Relaxed structures: Bi(0001) on Ga-ended Ti2GaC(0001) (211 MAX structure)

The metal film is strained to fit the substrate, and the learned potential PET-MAD placed it. DFT then relaxed the substrate's upper half and the film's two nearest planes, with the rest of the film rigid.

The interface (42 Bi, 30 C, 30 Ga and 60 Ti atoms), relaxed in r2SCAN+rVV10:
162
Lattice="-1.5306 7.9532 0 -15.3059 0 0 0 0 34.4688" pbc="T T F"
Ti -13.776 0.883 5.5
Ti -10.715 0.883 5.5
Ti -7.654 0.883 5.5
Ti -4.593 0.883 5.5
Ti -1.531 0.883 5.5
Ti -15.307 3.534 5.5
Ti -12.245 3.534 5.5
Ti -9.184 3.534 5.5
Ti -6.123 3.534 5.5
Ti -3.062 3.534 5.5
Ti -13.776 6.185 5.5
Ti -10.715 6.185 5.5
Ti -7.654 6.185 5.5
Ti -4.592 6.185 5.5
Ti -1.531 6.185 5.5
C -12.246 0 6.615
C -9.185 0 6.615
C -6.124 0 6.615
C -3.062 0 6.615
C -0.001 0 6.615
C -13.777 2.651 6.615
C -10.715 2.651 6.615
C -7.654 2.651 6.615
C -4.593 2.651 6.615
C -1.532 2.651 6.615
C -15.307 5.302 6.615
C -12.246 5.302 6.615
C -9.185 5.302 6.615
C -6.124 5.302 6.615
C -3.062 5.302 6.615
Ti -15.307 1.767 7.781
Ti -12.246 1.767 7.781
Ti -9.185 1.767 7.781
Ti -6.123 1.767 7.781
Ti -3.062 1.767 7.781
Ti -13.776 4.418 7.781
Ti -10.715 4.418 7.781
Ti -7.654 4.418 7.781
Ti -4.593 4.418 7.781
Ti -1.532 4.418 7.781
Ti -15.307 7.069 7.781
Ti -12.246 7.069 7.781
Ti -9.185 7.069 7.781
Ti -6.123 7.069 7.781
Ti -3.062 7.069 7.781
Ga -13.775 0.884 9.957
Ga -10.714 0.884 9.957
Ga -7.653 0.884 9.957
Ga -4.592 0.884 9.957
Ga -1.531 0.884 9.957
Ga -15.306 3.535 9.957
Ga -12.245 3.535 9.957
Ga -9.184 3.535 9.957
Ga -6.122 3.535 9.957
Ga -3.061 3.535 9.957
Ga -13.775 6.186 9.957
Ga -10.714 6.186 9.957
Ga -7.653 6.186 9.957
Ga -4.592 6.186 9.957
Ga -1.531 6.186 9.957
Ti -12.256 1.779 12.138
Ti -9.188 1.778 12.133
Ti -13.787 4.426 12.147
Ti -10.721 4.431 12.135
Ti -7.654 4.434 12.145
Ti -15.314 7.075 12.149
Ti -12.254 7.078 12.134
Ti -9.184 7.079 12.146
Ti -15.315 1.778 12.157
Ti -6.121 1.773 12.15
Ti -3.061 1.776 12.164
Ti -4.594 4.428 12.157
Ti -1.538 4.42 12.162
Ti -6.126 7.083 12.163
Ti -3.066 7.077 12.158
C -12.249 0.009 13.277
C -9.192 0.01 13.265
C -6.128 0.01 13.301
C -3.062 0.015 13.298
C -0.003 0.009 13.294
C -13.781 2.663 13.291
C -10.724 2.664 13.261
C -7.658 2.662 13.269
C -4.593 2.659 13.295
C -1.534 2.66 13.311
C -15.309 5.31 13.291
C -12.256 5.312 13.267
C -9.189 5.317 13.28
C -6.129 5.319 13.299
C -3.064 5.306 13.296
Ti -13.768 0.895 14.422
Ti -10.714 0.9 14.415
Ti -7.67 0.902 14.435
Ti -9.195 3.539 14.417
Ti -6.128 3.542 14.424
Ti -12.248 3.553 14.435
Ti -13.772 6.2 14.441
Ti -10.738 6.195 14.425
Ti -7.67 6.196 14.447
Ti -4.586 6.205 14.448
Ti -1.531 6.191 14.447
Ti -4.596 0.902 14.467
Ti -1.524 0.885 14.462
Ti -3.071 3.543 14.469
Ti -15.303 3.551 14.458
Ga -12.097 1.839 16.538
Ga -7.696 4.26 16.537
Ga -10.629 4.455 16.541
Ga -9.45 7.201 16.545
Ga -6.199 1.705 16.576
Ga -9.209 1.802 16.576
Ga -3.034 1.806 16.621
Ga -15.29 1.874 16.582
Ga -13.752 4.404 16.629
Ga -1.534 4.449 16.589
Ga -4.673 4.501 16.558
Ga -15.354 7.021 16.556
Ga -2.934 7.038 16.614
Ga -5.92 7.124 16.605
Ga -12.314 7.178 16.566
Bi -7.796 6.283 18.565
Bi -13.62 0.901 18.824
Bi -12.296 5.387 18.937
Bi -5.173 2.945 19.007
Bi -4.136 7.82 19.063
Bi -9.455 1.943 19.395
Bi -1.225 4.412 19.389
Bi -7.554 3.91 20.645
Bi -0.738 1.688 20.697
Bi -11.946 2.873 20.829
Bi -3.735 5.2 20.812
Bi -14.617 6.282 20.799
Bi -10.089 7.361 20.789
Bi -5.388 0.428 20.888
Bi -11.68 0.419 23.165
Bi -7.526 1.555 23.165
Bi -3.372 2.691 23.165
Bi -14.523 3.827 23.165
Bi -10.369 4.964 23.165
Bi -6.214 6.1 23.165
Bi -2.06 7.236 23.165
Bi -2.861 0.04 24.778
Bi -14.013 1.176 24.778
Bi -9.858 2.312 24.778
Bi -5.704 3.449 24.778
Bi -1.549 4.585 24.778
Bi -12.701 5.721 24.778
Bi -8.546 6.857 24.778
Bi -5.194 0.798 27.176
Bi -1.039 1.934 27.176
Bi -12.191 3.07 27.176
Bi -8.036 4.206 27.176
Bi -3.882 5.342 27.176
Bi -15.033 6.478 27.176
Bi -10.879 7.614 27.176
Bi -11.68 0.419 28.789
Bi -7.526 1.555 28.789
Bi -3.372 2.691 28.789
Bi -14.523 3.827 28.789
Bi -10.369 4.964 28.789
Bi -6.214 6.1 28.789
Bi -2.06 7.236 28.789

The strained film alone (42 Bi atoms), relaxed in r2SCAN+rVV10:
42
Lattice="-1.5306 7.9532 0 -15.3059 0 0 0 0 34.4688" pbc="T T F"
Bi -13.766 0.968 19.016
Bi -9.614 2.096 19.01
Bi -5.466 3.246 19.018
Bi -1.306 4.371 19.013
Bi -12.455 5.502 19.016
Bi -8.284 6.649 19.012
Bi -4.159 7.767 19.025
Bi -0.877 1.762 20.634
Bi -12.03 2.892 20.633
Bi -7.883 4.045 20.634
Bi -3.719 5.164 20.643
Bi -14.868 6.304 20.636
Bi -10.702 7.455 20.643
Bi -5.021 0.647 20.65
Bi -11.68 0.419 23.165
Bi -7.526 1.555 23.165
Bi -3.372 2.691 23.165
Bi -14.523 3.827 23.165
Bi -10.369 4.964 23.165
Bi -6.214 6.1 23.165
Bi -2.06 7.236 23.165
Bi -2.861 0.04 24.778
Bi -14.013 1.176 24.778
Bi -9.858 2.312 24.778
Bi -5.704 3.449 24.778
Bi -1.549 4.585 24.778
Bi -12.701 5.721 24.778
Bi -8.546 6.857 24.778
Bi -5.194 0.798 27.176
Bi -1.039 1.934 27.176
Bi -12.191 3.07 27.176
Bi -8.036 4.206 27.176
Bi -3.882 5.342 27.176
Bi -15.033 6.478 27.176
Bi -10.879 7.614 27.176
Bi -11.68 0.419 28.789
Bi -7.526 1.555 28.789
Bi -3.372 2.691 28.789
Bi -14.523 3.827 28.789
Bi -10.369 4.964 28.789
Bi -6.214 6.1 28.789
Bi -2.06 7.236 28.789

The substrate's slab alone (30 C, 30 Ga and 60 Ti atoms), relaxed in r2SCAN+rVV10:
120
Lattice="-1.5306 7.9532 0 -15.3059 0 0 0 0 34.4688" pbc="T T F"
Ti -13.776 0.883 5.5
Ti -10.715 0.883 5.5
Ti -7.654 0.883 5.5
Ti -4.593 0.883 5.5
Ti -1.531 0.883 5.5
Ti -15.307 3.534 5.5
Ti -12.245 3.534 5.5
Ti -9.184 3.534 5.5
Ti -6.123 3.534 5.5
Ti -3.062 3.534 5.5
Ti -13.776 6.185 5.5
Ti -10.715 6.185 5.5
Ti -7.654 6.185 5.5
Ti -4.592 6.185 5.5
Ti -1.531 6.185 5.5
C -12.246 0 6.615
C -9.185 0 6.615
C -6.124 0 6.615
C -3.062 0 6.615
C -0.001 0 6.615
C -13.777 2.651 6.615
C -10.715 2.651 6.615
C -7.654 2.651 6.615
C -4.593 2.651 6.615
C -1.532 2.651 6.615
C -15.307 5.302 6.615
C -12.246 5.302 6.615
C -9.185 5.302 6.615
C -6.124 5.302 6.615
C -3.062 5.302 6.615
Ti -15.307 1.767 7.781
Ti -12.246 1.767 7.781
Ti -9.185 1.767 7.781
Ti -6.123 1.767 7.781
Ti -3.062 1.767 7.781
Ti -13.776 4.418 7.781
Ti -10.715 4.418 7.781
Ti -7.654 4.418 7.781
Ti -4.593 4.418 7.781
Ti -1.532 4.418 7.781
Ti -15.307 7.069 7.781
Ti -12.246 7.069 7.781
Ti -9.185 7.069 7.781
Ti -6.123 7.069 7.781
Ti -3.062 7.069 7.781
Ga -13.775 0.884 9.957
Ga -10.714 0.884 9.957
Ga -7.653 0.884 9.957
Ga -4.592 0.884 9.957
Ga -1.531 0.884 9.957
Ga -15.306 3.535 9.957
Ga -12.245 3.535 9.957
Ga -9.184 3.535 9.957
Ga -6.122 3.535 9.957
Ga -3.061 3.535 9.957
Ga -13.775 6.186 9.957
Ga -10.714 6.186 9.957
Ga -7.653 6.186 9.957
Ga -4.592 6.186 9.957
Ga -1.531 6.186 9.957
Ti -15.306 1.767 12.141
Ti -12.245 1.767 12.141
Ti -9.184 1.767 12.141
Ti -6.122 1.767 12.141
Ti -3.061 1.767 12.141
Ti -13.775 4.418 12.141
Ti -10.714 4.418 12.141
Ti -7.653 4.418 12.141
Ti -4.592 4.418 12.141
Ti -1.531 4.418 12.141
Ti -15.306 7.069 12.141
Ti -12.245 7.069 12.141
Ti -9.184 7.069 12.141
Ti -6.122 7.069 12.141
Ti -3.061 7.069 12.141
C -12.245 0 13.272
C -9.183 0 13.272
C -6.122 0 13.272
C -3.061 0 13.272
C 0 0 13.272
C -13.775 2.651 13.272
C -10.714 2.651 13.272
C -7.653 2.651 13.272
C -4.592 2.651 13.272
C -1.53 2.651 13.272
C -15.306 5.302 13.272
C -12.245 5.302 13.272
C -9.183 5.302 13.272
C -6.122 5.302 13.272
C -3.061 5.302 13.272
Ti -13.775 0.883 14.435
Ti -10.714 0.883 14.435
Ti -7.652 0.883 14.435
Ti -4.591 0.883 14.435
Ti -1.53 0.883 14.435
Ti -15.305 3.534 14.435
Ti -12.244 3.534 14.435
Ti -9.183 3.534 14.435
Ti -6.122 3.534 14.435
Ti -3.061 3.534 14.435
Ti -13.775 6.185 14.435
Ti -10.714 6.185 14.435
Ti -7.652 6.185 14.435
Ti -4.591 6.185 14.435
Ti -1.53 6.185 14.435
Ga -15.307 1.767 16.573
Ga -12.246 1.767 16.573
Ga -9.184 1.767 16.573
Ga -6.123 1.767 16.573
Ga -3.062 1.767 16.573
Ga -13.776 4.418 16.573
Ga -10.715 4.418 16.573
Ga -7.654 4.418 16.573
Ga -4.593 4.418 16.573
Ga -1.532 4.418 16.573
Ga -15.307 7.069 16.573
Ga -12.246 7.069 16.573
Ga -9.184 7.069 16.573
Ga -6.123 7.069 16.573
Ga -3.062 7.069 16.573

The strained film alone (42 Bi atoms), relaxed in r2SCAN+rVV10:
42
Lattice="-1.5306 7.9532 0 -15.3059 0 0 0 0 34.4688" pbc="T T F"
Bi -13.499 0.516 18.683
Bi -9.344 1.652 18.683
Bi -5.19 2.788 18.683
Bi -1.035 3.924 18.683
Bi -12.187 5.061 18.683
Bi -8.032 6.197 18.683
Bi -3.878 7.333 18.683
Bi -4.761 0.181 20.307
Bi -0.607 1.317 20.307
Bi -11.758 2.453 20.307
Bi -7.604 3.59 20.307
Bi -3.449 4.726 20.307
Bi -14.601 5.862 20.307
Bi -10.446 6.998 20.307
Bi -11.447 0.002 22.86
Bi -7.293 1.138 22.86
Bi -3.138 2.274 22.86
Bi -14.29 3.411 22.86
Bi -10.135 4.547 22.86
Bi -5.981 5.683 22.86
Bi -1.826 6.819 22.86
Bi -13.78 0.76 24.473
Bi -9.625 1.896 24.473
Bi -5.471 3.032 24.473
Bi -1.316 4.168 24.473
Bi -12.468 5.304 24.473
Bi -8.313 6.44 24.473
Bi -4.159 7.577 24.473
Bi -4.96 0.381 26.871
Bi -0.806 1.517 26.871
Bi -11.957 2.653 26.871
Bi -7.803 3.789 26.871
Bi -3.649 4.925 26.871
Bi -14.8 6.062 26.871
Bi -10.645 7.198 26.871
Bi -11.447 0.002 28.484
Bi -7.293 1.138 28.484
Bi -3.138 2.274 28.484
Bi -14.29 3.411 28.484
Bi -10.135 4.547 28.484
Bi -5.981 5.683 28.484
Bi -1.826 6.819 28.484
